Relaxed surfaces of RbPO3 (Cmcm)

Miller indices refer to the conventional cell with roughly a = 6.1 Å, b = 13.4 Å, c = 4.9 Å. A slab's termination, or an adsorbate's site, needn't be the most stable one. Unless it was free, the lattice is the bulk crystal's, which may come from another functional.

A (110) slab (18 O, 6 P and 6 Rb atoms), relaxed in r2SCAN with the first 10 atoms held:
30
Lattice="4.8304 0 0 0 7.1507 0 0 0 30.5695" pbc="T T F"
O 3.623 1.408 13.375
Rb 3.623 4.409 13.408
P 3.623 1.259 14.855
O 1.208 5.319 14.863
O 0 0.324 15.285
O 2.415 0.324 15.285
O 3.623 2.48 15.707
P 1.208 6.54 15.714
Rb 1.208 3.39 17.161
O 1.208 6.391 17.195
O 3.623 6.193 8.276
Rb 3.623 1.698 8.691
O 2.425 4.341 9.458
O 4.82 4.341 9.458
P 3.623 5.426 9.536
O 1.208 2.304 10.135
P 1.208 3.787 10.341
O 3.623 6.137 10.847
O 1.208 4.355 11.711
Rb 1.208 0.196 12.06
Rb 3.623 0.453 18.509
O 3.623 3.444 18.859
O 1.208 1.662 19.723
P 3.623 4.012 20.229
O 3.623 5.495 20.435
P 1.208 2.373 21.033
O 0.01 3.458 21.111
O 2.405 3.458 21.111
Rb 1.208 6.101 21.878
O 1.208 1.606 22.294
